Relaxed structures from a DFT study of these cases:
- tricarbonyl(trimethylenemethane)ruthenium adsorbed on a full inhibitor layer of trimethoxy(propyl)silane (bound by Si(nPr)(OMe)3 → SiC6H15O3* + ½ H2; 1.9 per nm²) on bare Ru(0001)
- the reaction Ru(tmm)(CO)3 → C7H5O3Ru* + H* (by C-H scission; Ru(tmm)(CO)3 = tricarbonyl(trimethylenemethane)ruthenium) at a full inhibitor layer of trimethoxy(propyl)silane (bound by Si(nPr)(OMe)3 → SiC6H15O3* + ½ H2; 1.9 per nm²) on bare Ru(0001)
- the reaction Ru(tmm)(CO)3 → Ru(tmm)(CO)2* + CO* (Ru(tmm)(CO)3 = tricarbonyl(trimethylenemethane)ruthenium) at a full inhibitor layer of trimethoxy(propyl)silane (bound by Si(nPr)(OMe)3 → SiC6H15O3* + ½ H2; 1.9 per nm²) on bare Ru(0001)
- the reaction [C6H15O3Si]* + Ru(tmm)(CO)3 → [C6H15O3Si]Ru(tmm)(CO)2* + CO (Ru(tmm)(CO)3 = tricarbonyl(trimethylenemethane)ruthenium) at a full inhibitor layer of trimethoxy(propyl)silane (bound by Si(nPr)(OMe)3 → SiC6H15O3* + ½ H2; 1.9 per nm²) on bare Ru(0001)
- tricarbonyl(trimethylenemethane)ruthenium adsorbed on a full inhibitor layer of trimethoxy(propyl)silane (bound by Si(nPr)(OMe)3 → SiC6H15O3* + ½ H2; 1.9 per nm²), less one molecule per cell, on bare Ru(0001)
- the reaction Ru(tmm)(CO)3 → Ru(tmm)(CO)2* + CO* (Ru(tmm)(CO)3 = tricarbonyl(trimethylenemethane)ruthenium) at a full inhibitor layer of trimethoxy(propyl)silane (bound by Si(nPr)(OMe)3 → SiC6H15O3* + ½ H2; 1.9 per nm²), less one molecule per cell, on bare Ru(0001)

They can include metastable forms and reference structures, such as a clean host or a free molecule. Learned potentials proposed many of the starting structures, and made any amorphous part.

A slab (C25H51O12Ru101Si3), relaxed in r2SCAN+rVV10 with the first 50 atoms held:
192
Lattice="13.485 0 0 -6.7425 11.6784 0 0 0 30" pbc="T T F"
Ru 0 1.557 6
Ru 2.697 1.557 6
Ru 5.394 1.557 6
Ru 8.091 1.557 6
Ru 10.788 1.557 6
Ru -1.349 3.893 6
Ru 1.348 3.893 6
Ru 4.045 3.893 6
Ru 6.742 3.893 6
Ru 9.439 3.893 6
Ru -2.697 6.229 6
Ru 0 6.229 6
Ru 2.697 6.229 6
Ru 5.394 6.229 6
Ru 8.091 6.229 6
Ru -4.046 8.564 6
Ru -1.349 8.564 6
Ru 1.348 8.564 6
Ru 4.045 8.564 6
Ru 6.742 8.564 6
Ru -5.394 10.9 6
Ru -2.697 10.9 6
Ru 0 10.9 6
Ru 2.697 10.9 6
Ru 5.394 10.9 6
Ru 1.348 0.779 8.126
Ru 4.045 0.779 8.126
Ru 6.742 0.779 8.126
Ru 9.439 0.779 8.126
Ru 12.136 0.779 8.126
Ru 0 3.114 8.126
Ru 2.697 3.114 8.126
Ru 5.394 3.114 8.126
Ru 8.091 3.114 8.126
Ru 10.788 3.114 8.126
Ru -1.349 5.45 8.126
Ru 1.348 5.45 8.126
Ru 4.045 5.45 8.126
Ru 6.742 5.45 8.126
Ru 9.439 5.45 8.126
Ru -2.697 7.786 8.126
Ru 0 7.786 8.126
Ru 2.697 7.786 8.126
Ru 5.394 7.786 8.126
Ru 8.091 7.786 8.126
Ru -4.046 10.121 8.126
Ru -1.349 10.121 8.126
Ru 1.348 10.121 8.126
Ru 4.045 10.121 8.126
Ru 6.742 10.121 8.126
Ru -0.001 1.553 10.249
Ru 2.69 1.557 10.245
Ru 5.4 1.553 10.247
Ru 4.043 3.894 10.247
Ru -2.694 6.225 10.244
Ru 5.391 6.228 10.24
Ru -1.349 8.57 10.246
Ru -2.695 10.899 10.25
Ru 8.089 1.555 10.255
Ru 10.789 1.558 10.253
Ru -1.347 3.894 10.251
Ru 1.345 3.897 10.262
Ru 6.74 3.891 10.258
Ru 9.441 3.897 10.253
Ru -0.002 6.223 10.256
Ru 2.696 6.229 10.255
Ru 8.09 6.241 10.256
Ru -4.056 8.566 10.268
Ru 1.346 8.56 10.26
Ru 4.043 8.564 10.252
Ru 6.75 8.564 10.258
Ru -5.391 10.895 10.269
Ru 0.004 10.906 10.253
Ru 2.692 10.9 10.264
Ru 5.392 10.905 10.25
Ru 1.356 0.793 12.281
Ru 4.015 0.798 12.276
Ru 9.469 0.799 12.343
Ru 12.135 0.779 12.27
Ru -0.003 3.085 12.338
Ru 2.722 3.091 12.279
Ru 5.359 3.126 12.304
Ru 8.105 3.144 12.286
Ru 10.768 3.122 12.28
Ru 4.059 5.447 12.287
Ru 6.734 5.418 12.296
Ru 9.426 5.422 12.288
Ru 1.386 5.463 12.343
Ru -2.69 7.792 12.284
Ru -0.006 7.801 12.279
Ru 2.727 7.787 12.285
Ru 5.349 7.782 12.285
Ru -4.019 10.134 12.348
Ru -1.347 10.108 12.272
Ru 1.348 10.087 12.344
Ru 4.054 10.113 12.276
Ru 6.703 10.141 12.342
Ru 6.719 0.802 12.352
Ru -1.373 5.467 12.36
Ru 8.073 7.751 12.374
C 6.477 0.762 14.517
H 5.286 2.596 14.524
C -1.46 5.658 14.53
H 6.647 5.799 14.512
H 5.77 7.324 14.535
H -2.384 7.625 14.485
O 9.442 0.771 14.614
O -0.063 3.136 14.623
O 1.381 5.471 14.64
C 7.933 7.547 14.559
H -0.627 7.664 14.553
O -4.102 10.055 14.648
O 1.352 10.137 14.624
O 6.707 10.17 14.635
H -1.011 11.642 14.633
H 3.362 0.302 14.801
H 7.708 3.296 14.777
H -2.38 5.146 14.834
H 2.916 8.801 14.831
H 4.769 10.805 14.786
H 0.422 1.161 14.866
H 8.815 6.977 14.883
H 3.25 6.234 14.965
C 6.654 6.814 14.971
C -1.505 7.122 14.957
Si 8.032 0.05 15.118
H 11.322 1.449 15.059
H 10.056 2.69 15.082
Si -0.024 4.733 15.124
Si 8.005 9.261 15.141
C 5.984 2.044 15.194
H 1.761 2.285 15.178
H 3.122 4.484 15.22
C 0.688 2.123 15.316
C 10.29 1.654 15.352
C 2.616 5.442 15.374
H 1.332 8.235 15.406
C 2.003 9.095 15.363
C 5.511 10.304 15.416
C -3.501 11.093 15.434
C 7.083 2.992 15.631
H 5.125 9.324 15.706
H -2.519 10.751 15.77
H 5.36 1.796 16.068
H 6.673 3.907 16.064
H 5.721 10.898 16.308
H -4.128 11.335 16.295
H 10.15 1.487 16.421
H 0.436 2.13 16.378
H 7.734 2.524 16.375
H 2.414 5.606 16.433
H 2.249 9.443 16.369
C 6.381 6.628 16.467
C -1.582 7.413 16.457
O 9.431 4.866 16.631
H 5.474 6.034 16.618
H -1.67 8.489 16.636
O 8.254 0.032 16.759
O 0.203 4.627 16.761
O 7.909 9.512 16.775
H -2.451 6.922 16.901
H 7.205 6.109 16.958
H -0.687 7.052 16.971
H 6.245 7.588 16.97
H -1.437 3.374 17.118
H 6.293 0.161 17.452
H 8.883 7.801 17.455
H 0.272 10.213 17.512
C -0.808 4.125 17.614
C 0.477 11.284 17.63
C 9.207 4.407 17.655
C -4.757 8.854 17.719
H -3.776 9.337 17.794
H -1.458 4.934 17.957
H -0.337 3.66 18.482
H 8.24 8.904 18.694
H 0.8 11.463 18.657
O 6.052 2.626 18.848
C 7.111 3.02 19.024
O 10.433 1.129 19.172
C 9.824 2.096 19.234
Ru 8.847 3.734 19.405
H 8.443 6.539 19.723
H -2.712 5.78 19.935
C 8.134 5.667 20.285
C 10.416 4.917 20.484
H 7.098 5.648 20.6
H -2.308 4.31 20.959
C 9.109 4.965 21.061
C 8.656 3.739 21.641
H 7.634 3.676 21.993
H 9.374 3.104 22.144

A slab (C18H45O9Ru100Si3), relaxed in r2SCAN+rVV10 with the first 50 atoms held:
175
Lattice="13.485 0 0 -6.7425 11.6784 0 0 0 27.5" pbc="T T F"
Ru 0 1.557 6
Ru 2.697 1.557 6
Ru 5.394 1.557 6
Ru 8.091 1.557 6
Ru 10.788 1.557 6
Ru -1.349 3.893 6
Ru 1.348 3.893 6
Ru 4.045 3.893 6
Ru 6.742 3.893 6
Ru 9.439 3.893 6
Ru -2.697 6.229 6
Ru 0 6.229 6
Ru 2.697 6.229 6
Ru 5.394 6.229 6
Ru 8.091 6.229 6
Ru -4.046 8.564 6
Ru -1.349 8.564 6
Ru 1.348 8.564 6
Ru 4.045 8.564 6
Ru 6.742 8.564 6
Ru -5.394 10.9 6
Ru -2.697 10.9 6
Ru 0 10.9 6
Ru 2.697 10.9 6
Ru 5.394 10.9 6
Ru 1.348 0.779 8.126
Ru 4.045 0.779 8.126
Ru 6.742 0.779 8.126
Ru 9.439 0.779 8.126
Ru 12.136 0.779 8.126
Ru 0 3.114 8.126
Ru 2.697 3.114 8.126
Ru 5.394 3.114 8.126
Ru 8.091 3.114 8.126
Ru 10.788 3.114 8.126
Ru -1.349 5.45 8.126
Ru 1.348 5.45 8.126
Ru 4.045 5.45 8.126
Ru 6.742 5.45 8.126
Ru 9.439 5.45 8.126
Ru -2.697 7.786 8.126
Ru 0 7.786 8.126
Ru 2.697 7.786 8.126
Ru 5.394 7.786 8.126
Ru 8.091 7.786 8.126
Ru -4.046 10.121 8.126
Ru -1.349 10.121 8.126
Ru 1.348 10.121 8.126
Ru 4.045 10.121 8.126
Ru 6.742 10.121 8.126
Ru 5.406 1.553 10.248
Ru 8.097 1.557 10.229
Ru -1.351 3.894 10.241
Ru 1.355 3.893 10.249
Ru 6.743 3.897 10.244
Ru 9.432 3.89 10.247
Ru 0.003 6.223 10.244
Ru -4.048 8.562 10.246
Ru 4.041 8.569 10.245
Ru 5.4 10.895 10.246
Ru -0.001 1.551 10.254
Ru 2.7 1.552 10.273
Ru 10.784 1.554 10.254
Ru 4.038 3.9 10.278
Ru -2.7 6.226 10.251
Ru 2.695 6.232 10.252
Ru 5.389 6.23 10.266
Ru 8.084 6.225 10.255
Ru -1.351 8.565 10.253
Ru 1.35 8.571 10.267
Ru 6.744 8.578 10.251
Ru -5.398 10.898 10.259
Ru -2.696 10.901 10.263
Ru 0.004 10.902 10.253
Ru 2.689 10.901 10.27
Ru 1.32 0.778 12.294
Ru 4.065 0.779 12.292
Ru 6.719 0.811 12.348
Ru 9.451 0.8 12.292
Ru 12.129 0.802 12.293
Ru -0.036 3.082 12.275
Ru 2.663 3.092 12.339
Ru 5.412 3.122 12.299
Ru 8.111 3.139 12.288
Ru 10.795 3.115 12.298
Ru -1.396 5.441 12.28
Ru 9.431 5.433 12.311
Ru 1.295 5.451 12.329
Ru 6.765 5.46 12.294
Ru -2.711 7.747 12.28
Ru 8.096 7.736 12.283
Ru -0.024 7.773 12.309
Ru 2.719 7.815 12.282
Ru 5.401 7.786 12.29
Ru -4.033 10.096 12.336
Ru -1.354 10.092 12.275
Ru 4.042 10.12 12.292
Ru 4.038 5.486 12.352
Ru 1.353 10.137 12.363
Ru 6.727 10.12 12.389
H -0.236 7.333 14.239
H 5.17 2.986 14.315
C 6.007 0.944 14.379
H 5.006 0.46 14.454
C 0.908 5.481 14.473
C 6.536 9.849 14.542
O 2.597 3.166 14.584
O 3.823 5.504 14.608
H 6.17 8.808 14.623
H -1.96 9.586 14.621
O -4.011 9.813 14.564
H 4.555 10.714 14.645
H 0.071 4.788 14.665
O 1.24 10.424 14.667
H 9.845 0.895 14.801
H 2.355 1.152 14.862
C 5.869 2.366 14.948
H 6.833 2.883 14.932
C 0.551 6.884 14.926
H 1.427 7.528 14.853
H 2.824 9.138 14.929
H 0.871 2.098 15.095
Si 2.439 4.746 15.115
H 5.132 6.986 15.143
H 12.554 0.112 15.196
H 9.205 2.501 15.186
H 5.798 5.34 15.19
H 7.73 7.014 15.175
C 5.49 10.742 15.232
C 1.952 2.081 15.269
C -2.783 9.818 15.311
C 4.92 5.95 15.416
Si 0.417 11.667 15.444
C 2.154 9.74 15.547
Si -5.396 9.827 15.513
C 9.428 1.517 15.61
H -4.06 7.047 15.663
H -2.62 10.793 15.764
C 8.402 7.217 16.02
H -2.811 9.05 16.088
H 2.74 10.465 16.107
O 8.272 0.935 16.183
H 1.602 9.107 16.243
H 2.171 2.134 16.336
C -0.101 7.017 16.302
H 10.191 1.624 16.387
H 4.375 1.801 16.417
C 5.273 2.418 16.358
H -0.975 6.364 16.376
H 4.657 5.878 16.472
H -0.432 8.046 16.474
O 8.246 8.538 16.522
O -5.272 11.137 16.486
H 5.004 3.434 16.65
O 2.638 4.727 16.747
H 4.77 9.32 16.71
C 5.178 10.334 16.674
O -0.373 10.951 16.693
H 8.181 6.513 16.825
H 5.994 2.034 17.082
H 0.6 6.746 17.094
H 4.452 11.01 17.135
H 0.688 4.2 17.294
H 6.073 10.349 17.297
H 3.004 0.068 17.727
C 1.685 4.344 17.722
C -4.692 11.209 17.775
C 0.051 10.833 18.04
H 2.002 3.413 18.199
H -4.517 10.215 18.194
H 0.993 11.358 18.213
H 0.174 9.777 18.295
H 1.374 0.079 18.435
H 1.624 5.12 18.488
H -0.715 11.261 18.693

A slab (C25H51O12Ru101Si3), relaxed in r2SCAN+rVV10 with the first 50 atoms held:
192
Lattice="13.485 0 0 -6.7425 11.6784 0 0 0 30" pbc="T T F"
Ru 0 1.557 6
Ru 2.697 1.557 6
Ru 5.394 1.557 6
Ru 8.091 1.557 6
Ru 10.788 1.557 6
Ru -1.349 3.893 6
Ru 1.348 3.893 6
Ru 4.045 3.893 6
Ru 6.742 3.893 6
Ru 9.439 3.893 6
Ru -2.697 6.229 6
Ru 0 6.229 6
Ru 2.697 6.229 6
Ru 5.394 6.229 6
Ru 8.091 6.229 6
Ru -4.046 8.564 6
Ru -1.349 8.564 6
Ru 1.348 8.564 6
Ru 4.045 8.564 6
Ru 6.742 8.564 6
Ru -5.394 10.9 6
Ru -2.697 10.9 6
Ru 0 10.9 6
Ru 2.697 10.9 6
Ru 5.394 10.9 6
Ru 1.348 0.779 8.126
Ru 4.045 0.779 8.126
Ru 6.742 0.779 8.126
Ru 9.439 0.779 8.126
Ru 12.136 0.779 8.126
Ru 0 3.114 8.126
Ru 2.697 3.114 8.126
Ru 5.394 3.114 8.126
Ru 8.091 3.114 8.126
Ru 10.788 3.114 8.126
Ru -1.349 5.45 8.126
Ru 1.348 5.45 8.126
Ru 4.045 5.45 8.126
Ru 6.742 5.45 8.126
Ru 9.439 5.45 8.126
Ru -2.697 7.786 8.126
Ru 0 7.786 8.126
Ru 2.697 7.786 8.126
Ru 5.394 7.786 8.126
Ru 8.091 7.786 8.126
Ru -4.046 10.121 8.126
Ru -1.349 10.121 8.126
Ru 1.348 10.121 8.126
Ru 4.045 10.121 8.126
Ru 6.742 10.121 8.126
Ru 0.017 1.536 10.228
Ru -1.366 3.901 10.226
Ru 1.364 3.9 10.245
Ru 6.733 3.896 10.231
Ru 9.434 3.894 10.223
Ru -2.705 6.209 10.241
Ru 0.006 6.23 10.245
Ru -4.056 8.552 10.234
Ru -1.349 8.581 10.221
Ru 1.349 8.564 10.25
Ru 4.042 8.576 10.246
Ru -5.4 10.9 10.25
Ru 5.411 1.54 10.264
Ru 2.699 1.553 10.263
Ru 8.082 1.554 10.25
Ru 10.768 1.552 10.263
Ru 4.036 3.894 10.275
Ru 2.695 6.221 10.256
Ru 5.374 6.232 10.26
Ru 8.102 6.228 10.257
Ru 6.741 8.575 10.264
Ru -2.694 10.897 10.258
Ru 0.01 10.908 10.268
Ru 2.693 10.902 10.279
Ru 5.4 10.882 10.257
Ru -0.005 3.101 12.239
Ru 1.371 0.742 12.284
Ru 4.033 0.768 12.277
Ru 9.388 0.824 12.332
Ru 12.138 0.768 12.286
Ru 2.67 3.1 12.325
Ru 5.399 3.087 12.302
Ru 8.106 3.1 12.29
Ru -1.352 5.452 12.272
Ru 1.279 5.472 12.347
Ru 4.018 5.474 12.343
Ru 6.717 5.478 12.297
Ru -2.708 7.739 12.305
Ru -0.02 7.776 12.267
Ru 2.698 7.793 12.268
Ru 5.374 7.804 12.281
Ru 8.093 7.789 12.284
Ru -4.046 10.104 12.339
Ru -1.367 10.086 12.272
Ru 1.363 10.093 12.346
Ru 4.05 10.115 12.297
Ru 6.737 0.742 12.406
Ru 10.885 3.033 12.379
Ru 6.737 10.086 12.403
Ru 9.451 5.402 12.559
C -3.463 6.834 13.92
C -1.323 2.349 14.011
C 8.102 4.815 13.951
H 6.223 3.232 14.076
H 12.342 1.228 14.152
H -0.286 2.791 14.157
H 5.191 0.018 14.43
H 4.491 2.68 14.446
O 7.121 5.44 14.421
C 6.208 0.441 14.532
O 2.485 3.231 14.543
C 0.806 5.458 14.491
C 6.536 9.618 14.538
Ru 9.365 3.378 14.6
O 3.797 5.498 14.608
H 2.331 8.068 14.618
H 6.313 8.535 14.59
H -2.057 9.468 14.602
O -4.083 9.79 14.584
O 1.221 9.799 14.575
H 4.506 10.409 14.643
H 1.433 1.462 14.667
H 0.187 4.562 14.663
H -1.016 6.574 14.715
H 0.372 7.59 14.704
C 5.484 2.884 14.847
H 4.558 7.396 14.804
Si 2.369 4.797 15.115
H -1.787 4.876 15.069
C 0.014 6.625 15.084
O -3.502 6.931 15.105
C 11.351 2.742 15.188
C 2.168 8.958 15.242
C 2.098 2.073 15.285
C -2.847 9.754 15.306
C 5.42 10.378 15.27
H 10.425 0.791 15.385
C 4.451 6.492 15.411
H 3.104 9.487 15.36
H 5.711 11.426 15.373
H 2.981 1.474 15.52
C 6.096 1.659 15.467
H 5.413 3.736 15.522
Si -5.439 9.842 15.55
Si 0.448 10.925 15.528
C -2.313 4.095 15.594
H 5.434 6.128 15.699
H -2.652 10.739 15.728
C 10.455 1.805 15.757
H 7.096 1.915 15.816
H 7.538 7.006 16.026
H -2.897 8.996 16.084
H 1.578 2.364 16.201
C 8.45 3.672 16.186
H 1.773 8.647 16.212
H 3.847 6.718 16.295
O -5.34 11.309 16.277
H 5.508 1.396 16.366
O 1.636 11.65 16.387
H 10.954 4.309 16.634
C -0.052 6.659 16.609
H 4.79 8.788 16.629
O -0.383 9.974 16.586
C 5.079 9.84 16.661
H 10.168 1.935 16.791
O 2.441 4.708 16.751
O 8.238 8.818 16.806
H -0.728 7.448 16.943
H -0.416 5.7 16.987
C 7.785 7.482 16.975
H 0.93 6.823 17.058
H 4.256 10.403 17.108
H 3.69 3.099 17.211
O 7.917 3.938 17.18
H 5.935 9.911 17.334
H 8.58 6.899 17.44
C 3.466 4.118 17.539
H 4.39 4.702 17.495
H 6.908 7.478 17.63
C -5.572 11.63 17.633
H 0.191 0.43 17.747
C -1.025 10.327 17.798
H -1.266 11.394 17.848
C 1.836 11.624 17.783
H -1.956 9.764 17.885
H 9.585 0.31 17.992
H 1.94 0.656 17.962
H 1.749 10.611 18.187
H 7.866 0.598 18.298
H -5.53 10.743 18.268
H 3.118 4.088 18.572
H -0.39 10.076 18.651

A slab (C25H51O12Ru101Si3), relaxed in r2SCAN+rVV10 with the first 50 atoms held:
192
Lattice="13.485 0 0 -6.7425 11.6784 0 0 0 30" pbc="T T F"
Ru 0 1.557 6
Ru 2.697 1.557 6
Ru 5.394 1.557 6
Ru 8.091 1.557 6
Ru 10.788 1.557 6
Ru -1.349 3.893 6
Ru 1.348 3.893 6
Ru 4.045 3.893 6
Ru 6.742 3.893 6
Ru 9.439 3.893 6
Ru -2.697 6.229 6
Ru 0 6.229 6
Ru 2.697 6.229 6
Ru 5.394 6.229 6
Ru 8.091 6.229 6
Ru -4.046 8.564 6
Ru -1.349 8.564 6
Ru 1.348 8.564 6
Ru 4.045 8.564 6
Ru 6.742 8.564 6
Ru -5.394 10.9 6
Ru -2.697 10.9 6
Ru 0 10.9 6
Ru 2.697 10.9 6
Ru 5.394 10.9 6
Ru 1.348 0.779 8.126
Ru 4.045 0.779 8.126
Ru 6.742 0.779 8.126
Ru 9.439 0.779 8.126
Ru 12.136 0.779 8.126
Ru 0 3.114 8.126
Ru 2.697 3.114 8.126
Ru 5.394 3.114 8.126
Ru 8.091 3.114 8.126
Ru 10.788 3.114 8.126
Ru -1.349 5.45 8.126
Ru 1.348 5.45 8.126
Ru 4.045 5.45 8.126
Ru 6.742 5.45 8.126
Ru 9.439 5.45 8.126
Ru -2.697 7.786 8.126
Ru 0 7.786 8.126
Ru 2.697 7.786 8.126
Ru 5.394 7.786 8.126
Ru 8.091 7.786 8.126
Ru -4.046 10.121 8.126
Ru -1.349 10.121 8.126
Ru 1.348 10.121 8.126
Ru 4.045 10.121 8.126
Ru 6.742 10.121 8.126
Ru 0.018 1.535 10.228
Ru 5.41 1.544 10.249
Ru 8.089 1.553 10.246
Ru -1.357 3.903 10.23
Ru 1.373 3.899 10.24
Ru 6.737 3.894 10.228
Ru 9.438 3.899 10.242
Ru -2.698 6.212 10.234
Ru 0.001 6.225 10.242
Ru 8.103 6.233 10.247
Ru -4.054 8.557 10.232
Ru -1.344 8.57 10.243
Ru -5.398 10.901 10.247
Ru 10.773 1.548 10.259
Ru 2.701 1.55 10.261
Ru 4.039 3.9 10.27
Ru 2.696 6.231 10.254
Ru 5.373 6.233 10.264
Ru 1.351 8.573 10.27
Ru 4.039 8.573 10.26
Ru 6.746 8.574 10.262
Ru -2.695 10.886 10.265
Ru 0.001 10.902 10.266
Ru 2.689 10.897 10.291
Ru 5.397 10.885 10.257
Ru 0.004 3.108 12.236
Ru 1.362 0.739 12.278
Ru 4.069 0.773 12.29
Ru 9.392 0.824 12.325
Ru 12.151 0.769 12.292
Ru 2.685 3.092 12.314
Ru 5.402 3.097 12.283
Ru 8.118 3.093 12.288
Ru -1.361 5.443 12.271
Ru 1.313 5.46 12.333
Ru 4.023 5.475 12.348
Ru 6.72 5.466 12.285
Ru 0.003 7.78 12.289
Ru 2.698 7.814 12.282
Ru 5.399 7.804 12.288
Ru 8.105 7.778 12.269
Ru -4.068 10.103 12.329
Ru -1.363 10.095 12.284
Ru 4.032 10.112 12.311
Ru 6.7 0.798 12.368
Ru 10.894 3.039 12.377
Ru 9.461 5.371 12.425
Ru -2.69 7.745 12.408
Ru 1.334 10.147 12.37
Ru 6.721 10.076 12.385
C 8.162 4.88 13.927
C -1.273 2.396 13.988
H -0.229 2.862 14.102
H 12.408 1.28 14.162
H 5.151 3.102 14.222
C -2.772 7.379 14.218
H 4.814 0.624 14.419
C 5.863 1.008 14.391
O 7.138 5.454 14.382
H -0.079 7.397 14.373
O 2.603 3.111 14.536
C 1.003 5.511 14.481
H 6.281 8.338 14.509
C 6.42 9.439 14.458
H 4.326 10.039 14.537
H 2.125 1.124 14.591
Ru 9.453 3.525 14.615
O 3.91 5.369 14.646
O -4.209 9.908 14.574
H 0.147 4.868 14.712
H -2.164 9.875 14.703
H 6.837 2.883 14.781
H 1.613 7.539 14.823
O 0.949 10.405 14.756
C 5.837 2.465 14.862
H 4.118 7.405 14.904
H -1.66 4.968 14.978
C 0.73 6.919 14.99
H 2.546 9.151 14.998
Si 2.478 4.672 15.113
C 2.041 2 15.242
C 11.439 2.839 15.169
C 5.238 10.123 15.164
H 5.441 11.194 15.216
C -3.016 10.152 15.329
H 10.49 0.915 15.421
H 5.509 6.405 15.411
C 4.425 6.48 15.401
O -2.779 7.185 15.367
H 0.99 2.164 15.486
C -2.189 4.212 15.541
Si -5.598 9.828 15.489
Si 0.084 11.606 15.545
C 2.013 9.901 15.576
H -2.974 11.208 15.584
C 10.538 1.936 15.78
H 8.033 6.972 15.836
H 2.699 10.709 15.811
H 2.599 1.817 16.159
C 8.59 3.797 16.23
H -3.006 9.538 16.226
O -5.689 11.311 16.182
C 5.327 2.726 16.278
O 7.865 0.837 16.424
H 4.038 6.442 16.421
C 0.266 7.052 16.441
H 4.377 2.231 16.476
H 5.196 3.794 16.454
H 1.618 9.462 16.496
H -2.361 4.464 16.582
H -0.118 8.056 16.634
H 4.373 8.665 16.557
C 4.922 9.605 16.575
O 2.613 4.57 16.747
H -0.54 6.347 16.657
O -0.752 10.714 16.658
H 10.28 2.091 16.817
C 8.002 7.434 16.824
O 8.169 8.847 16.765
H 6.062 2.365 16.997
H 1.093 6.855 17.129
H 5.835 9.428 17.147
H 4.324 10.324 17.14
H 0.606 4.14 17.167
O 8.117 4.025 17.263
H 7.044 7.195 17.297
H 13.065 0.353 17.437
H 8.808 7.014 17.423
C -6.134 11.657 17.477
C 1.591 4.178 17.646
H -2.462 11.445 17.584
H 9.431 0.384 17.685
C 8.352 0.555 17.721
C -1.417 11.208 17.807
H 1.25 0.774 17.865
H 1.823 3.19 18.054
H 5.797 0.429 18.208
H -6.085 10.806 18.16
H 1.145 11.346 18.158
H 8.161 1.417 18.367
H 1.543 4.892 18.47
H -1.398 10.428 18.571
